Relaxed structures from a DFT study of these cases:
- HfCl4 adsorbed on a full inhibitor layer of acetylacetone (enol) (bound by Hacac + OH* → C5H7O2* + H2O; 2.5 per nm²) on a disordered RuO2 layer on Ru(0001), with 3.8 OH per nm² (a model of ruthenium's native oxide)
- the reaction O-H* + HfCl4 → O-HfCl3* + HCl at a full inhibitor layer of acetylacetone (enol) (bound by Hacac + OH* → C5H7O2* + H2O; 2.5 per nm²) on a disordered RuO2 layer on Ru(0001), with 3.8 OH per nm² (a model of ruthenium's native oxide)
- the reaction HfCl4 → HfCl3* + Cl* at a full inhibitor layer of acetylacetone (enol) (bound by Hacac + OH* → C5H7O2* + H2O; 2.5 per nm²) on a disordered RuO2 layer on Ru(0001), with 3.8 OH per nm² (a model of ruthenium's native oxide)
- HfCl4 adsorbed on a full inhibitor layer of acetylacetone (enol) (bound by Hacac + OH* → C5H7O2* + H2O; 2.5 per nm²), less one molecule per cell, on a disordered RuO2 layer on Ru(0001), with 3.8 OH per nm² (a model of ruthenium's native oxide)
- the reaction O-H* + HfCl4 → O-HfCl3* + HCl at a full inhibitor layer of acetylacetone (enol) (bound by Hacac + OH* → C5H7O2* + H2O; 2.5 per nm²), less one molecule per cell, on a disordered RuO2 layer on Ru(0001), with 3.8 OH per nm² (a model of ruthenium's native oxide)

They can include metastable forms and reference structures, such as a clean host or a free molecule. Learned potentials proposed many of the starting structures, and made any amorphous part.

A slab (C15H24O38Ru91, net moment 3.2 μB), relaxed in r2SCAN+rVV10 with the first 25 atoms held:
168
Lattice="13.485 0 0 -6.7425 11.6784 0 0 0 27.5" pbc="T T F"
Ru 1.348 0.779 6
Ru 4.045 0.779 6
Ru 6.742 0.779 6
Ru 9.439 0.779 6
Ru 12.136 0.779 6
Ru 0 3.114 6
Ru 2.697 3.114 6
Ru 5.394 3.114 6
Ru 8.091 3.114 6
Ru 10.788 3.114 6
Ru -1.349 5.45 6
Ru 1.348 5.45 6
Ru 4.045 5.45 6
Ru 6.742 5.45 6
Ru 9.439 5.45 6
Ru -2.697 7.786 6
Ru 0 7.786 6
Ru 2.697 7.786 6
Ru 5.394 7.786 6
Ru 8.091 7.786 6
Ru -4.046 10.121 6
Ru -1.349 10.121 6
Ru 1.348 10.121 6
Ru 4.045 10.121 6
Ru 6.742 10.121 6
Ru 5.393 1.56 8.033
Ru 1.343 3.895 8.02
Ru 4.041 3.898 8.044
Ru 6.751 3.881 8.043
Ru 9.44 3.888 8.017
Ru -2.674 6.233 8.042
Ru -0.027 6.244 8.034
Ru 2.731 6.236 8.042
Ru -4.038 8.544 8.02
Ru 1.354 8.569 8.03
Ru 6.743 8.556 8.015
Ru -5.374 10.912 8.033
Ru 5.381 10.919 8.049
Ru 0.003 1.545 8.055
Ru 8.099 1.547 8.079
Ru 10.78 1.544 8.077
Ru 2.685 1.564 8.067
Ru -1.357 3.91 8.058
Ru 5.407 6.211 8.061
Ru 8.081 6.24 8.053
Ru -1.347 8.575 8.065
Ru 4.072 8.59 8.061
Ru -2.706 10.894 8.059
Ru -0.018 10.889 8.068
Ru 2.704 10.895 8.109
Ru 9.439 5.426 10.047
Ru 1.349 5.514 10.01
Ru 6.789 10.271 10.047
Ru 6.697 0.749 10.135
Ru 4.056 0.856 10.116
Ru 5.398 3.084 10.102
Ru 8.132 3.058 10.118
Ru 10.75 3.098 10.063
Ru -0.026 3.182 10.059
Ru 2.634 3.161 10.129
Ru 4.1 5.43 10.144
Ru 6.772 5.369 10.123
Ru 5.416 7.683 10.126
Ru -2.677 7.771 10.133
Ru 0 7.804 10.114
Ru 2.782 7.783 10.097
Ru 8.188 7.785 10.125
Ru 1.228 10.026 10.15
Ru -4.066 10.105 10.09
Ru 1.321 0.819 10.159
Ru 9.428 0.853 10.218
Ru 12.176 0.857 10.204
Ru -1.379 10.105 10.192
Ru -1.3 5.448 10.254
Ru 4.222 10.039 10.259
O 2.604 10.751 11.362
O -0.642 4.152 11.771
O 4.033 1.189 12.033
O 8.783 2.38 12.025
O 9.488 5.087 11.966
O 1.236 5.948 11.975
O 5.635 7.348 12.013
O 6.665 0.614 12.097
O 1.175 0.976 12.14
O 2.267 3.364 12.096
O 8.474 7.727 12.101
O 3.012 7.85 12.08
O -2.39 10.14 12.073
O 11.96 1.199 12.178
O 6.842 4.849 12.201
Ru 6.769 8.886 12.194
O 4.977 9.896 12.197
Ru 6.368 11.331 12.307
Ru -4.016 11.49 12.284
Ru 6.853 2.567 12.389
Ru 4.138 3.141 12.399
O 4.164 5.179 12.406
Ru -0.204 7.35 12.603
Ru 1.762 9.256 12.642
Ru -2.89 8.147 12.739
Ru -2.194 5.362 12.759
O -5.559 10.298 12.813
Ru -0.542 10.453 12.765
Ru 0.869 4.401 13.12
Ru 8.217 5.92 13.166
Ru 2.688 6.34 13.25
Ru 5.74 5.986 13.455
O 5.441 2.76 13.603
O -1.204 8.643 13.574
O 10.921 3.63 13.679
O -0.521 5.721 13.75
O -3.373 6.543 13.776
O 1.326 7.715 13.806
O 0.966 10.42 13.842
O 0.167 2.94 13.932
Ru 12.05 2.012 14.063
Ru 9.156 2.758 14.134
O 7.107 7.108 14.239
O -3.708 9.341 14.2
O 2.931 0.405 14.279
O 10.347 1.311 14.256
O 8.214 4.375 14.25
O 12.814 0.166 14.485
O 4.245 6.944 14.456
O 2.289 4.776 14.571
O 7.651 1.504 14.672
H 5.024 9.399 14.836
H 5.259 0.646 15.05
O 5.653 4.893 15.029
H 6.434 4.319 15.08
H 6.76 9.394 15.114
H 4.225 6.46 15.296
H 1.822 5.098 15.354
C -3.956 9.348 15.442
C 2.561 0.148 15.47
C 5.809 9.742 15.52
C 5.778 11.225 15.585
C 7.054 1.49 15.8
H 1.435 1.912 15.819
H -0.397 11.176 15.833
C 5.933 0.508 15.899
H 8.715 7.449 15.915
O -1.321 2.496 16.031
H -3.022 7.524 16.02
O 9.46 3.183 16.095
C -4.271 10.568 16.07
H 3.13 2.058 16.223
C -3.935 8.081 16.235
C 2.273 1.382 16.282
H 5.65 9.285 16.494
C 12.211 0.217 16.76
H 5.377 0.611 16.829
C 12.173 1.613 16.939
C 7.393 2.295 16.889
C 8.56 3.055 16.986
H -4.539 10.536 17.118
H 2.044 1.154 17.323
H -4.018 8.282 17.301
H 5.332 11.286 17.643
H 6.751 2.259 17.759
H 9.506 4.621 18.082
C 12.188 2.16 18.336
C 8.848 3.775 18.275
H -1.762 3.143 18.351
H -0.257 2.271 18.657
H 7.925 4.117 18.74
H 11.694 1.487 19.035
H 9.345 3.099 18.975

A slab (C15Cl3H23HfO38Ru91, net moment 3.2 μB), relaxed in r2SCAN+rVV10 with the first 25 atoms held:
171
Lattice="13.485 0 0 -6.7425 11.6784 0 0 0 27.5" pbc="T T F"
Ru 1.348 0.779 6
Ru 4.045 0.779 6
Ru 6.742 0.779 6
Ru 9.439 0.779 6
Ru 12.136 0.779 6
Ru 0 3.114 6
Ru 2.697 3.114 6
Ru 5.394 3.114 6
Ru 8.091 3.114 6
Ru 10.788 3.114 6
Ru -1.349 5.45 6
Ru 1.348 5.45 6
Ru 4.045 5.45 6
Ru 6.742 5.45 6
Ru 9.439 5.45 6
Ru -2.697 7.786 6
Ru 0 7.786 6
Ru 2.697 7.786 6
Ru 5.394 7.786 6
Ru 8.091 7.786 6
Ru -4.046 10.121 6
Ru -1.349 10.121 6
Ru 1.348 10.121 6
Ru 4.045 10.121 6
Ru 6.742 10.121 6
Ru 5.393 1.559 8.034
Ru 1.343 3.896 8.021
Ru 4.04 3.896 8.045
Ru 6.75 3.881 8.039
Ru 9.44 3.888 8.016
Ru -2.672 6.234 8.042
Ru -0.026 6.243 8.035
Ru 2.73 6.236 8.043
Ru 8.083 6.241 8.049
Ru -4.039 8.544 8.02
Ru 1.355 8.568 8.03
Ru 6.743 8.556 8.015
Ru -5.374 10.912 8.036
Ru 5.382 10.919 8.049
Ru 0.004 1.546 8.055
Ru 8.1 1.545 8.077
Ru 10.781 1.545 8.077
Ru 2.685 1.565 8.068
Ru -1.357 3.91 8.059
Ru 5.405 6.213 8.06
Ru -1.349 8.576 8.066
Ru 4.074 8.588 8.063
Ru -2.706 10.893 8.059
Ru -0.018 10.888 8.066
Ru 2.704 10.893 8.107
Ru 9.441 5.428 10.042
Ru 1.352 5.514 10.014
Ru 6.789 10.271 10.048
Ru 6.695 0.745 10.133
Ru 4.056 0.852 10.118
Ru 5.4 3.083 10.101
Ru 8.128 3.056 10.112
Ru 10.748 3.1 10.064
Ru -0.023 3.183 10.06
Ru 2.635 3.158 10.133
Ru 4.098 5.428 10.142
Ru 6.773 5.367 10.111
Ru 5.414 7.676 10.136
Ru -2.679 7.768 10.132
Ru 0 7.802 10.113
Ru 2.783 7.782 10.101
Ru 8.185 7.783 10.128
Ru 1.229 10.024 10.148
Ru -4.065 10.103 10.092
Ru 1.322 0.819 10.159
Ru 9.428 0.857 10.219
Ru 12.179 0.86 10.2
Ru -1.376 10.101 10.199
Ru -1.297 5.446 10.26
Ru 4.221 10.041 10.253
O 2.606 10.755 11.355
O -0.606 4.157 11.784
O 4.036 1.175 12.041
O 8.796 2.335 11.991
O 9.495 5.079 11.952
O 1.252 5.957 11.983
O 5.627 7.348 12.033
O 6.665 0.588 12.094
O 1.176 0.973 12.144
O 2.269 3.362 12.105
O 8.452 7.714 12.11
O 3.022 7.846 12.082
O -2.407 10.109 12.073
O 11.968 1.219 12.169
O 6.841 4.867 12.159
Ru 6.759 8.898 12.195
O 4.97 9.904 12.187
Ru 6.361 11.343 12.312
Ru -4.022 11.478 12.291
Ru 6.868 2.517 12.383
Ru 4.132 3.123 12.396
O 4.15 5.168 12.4
Ru -0.196 7.356 12.606
Ru 1.769 9.253 12.636
Ru -2.89 8.117 12.743
Ru -2.186 5.353 12.761
O -5.57 10.299 12.81
Ru -0.548 10.409 12.76
Ru 0.889 4.419 13.139
Ru 8.209 5.903 13.161
Ru 2.696 6.347 13.273
Ru 5.732 5.992 13.407
O 5.453 2.734 13.613
O -1.214 8.626 13.589
O 10.918 3.622 13.657
O -0.517 5.732 13.751
O -3.374 6.512 13.779
O 1.333 7.73 13.806
O 0.983 10.44 13.815
O 0.179 2.963 13.955
Ru 12.057 2.031 14.057
Ru 9.148 2.738 14.123
O 10.358 1.316 14.245
O 8.197 4.334 14.192
O -3.75 9.261 14.183
O 2.919 0.304 14.284
O 7.118 7.016 14.295
O 12.813 0.186 14.471
O 4.235 6.854 14.481
H 4.877 9.487 14.622
O 7.666 1.479 14.678
O 2.285 4.842 14.669
H 5.711 3.859 14.894
H 5.289 0.589 15.062
O 5.608 4.809 15.077
H 6.561 9.335 15.133
C 2.447 0.036 15.444
H 1.736 5.221 15.38
C -4.015 9.247 15.425
C 5.589 9.75 15.414
C 5.65 11.224 15.528
H 1.336 1.824 15.694
C 7.062 1.491 15.81
C 5.95 0.5 15.93
H 8.748 7.32 15.939
H -0.369 11.17 15.924
O -1.35 2.488 16.025
H -2.989 7.481 16.025
C -4.406 10.453 16.031
O 9.438 3.22 16.058
C 2.091 1.251 16.239
C -3.928 7.995 16.233
H 2.963 1.903 16.314
Hf 4.343 5.884 16.279
H 5.271 9.289 16.344
C 12.035 0.195 16.695
H 5.375 0.647 16.842
C 12.048 1.589 16.914
C 7.376 2.336 16.871
C 8.516 3.142 16.937
Cl 2.291 6.911 16.996
H -4.724 10.414 17.063
H 1.734 1.01 17.239
H -4.016 8.212 17.296
Cl 4.009 3.88 17.546
H 5.059 11.249 17.546
Cl 5.943 6.997 17.584
H 6.714 2.338 17.724
H 8.161 4.958 17.933
C 8.716 4.033 18.124
H 9.768 4.287 18.238
C 11.93 2.092 18.319
H -1.331 3.155 18.356
H 10.904 1.931 18.663
H 12.589 1.541 18.99
H 8.318 3.593 19.038
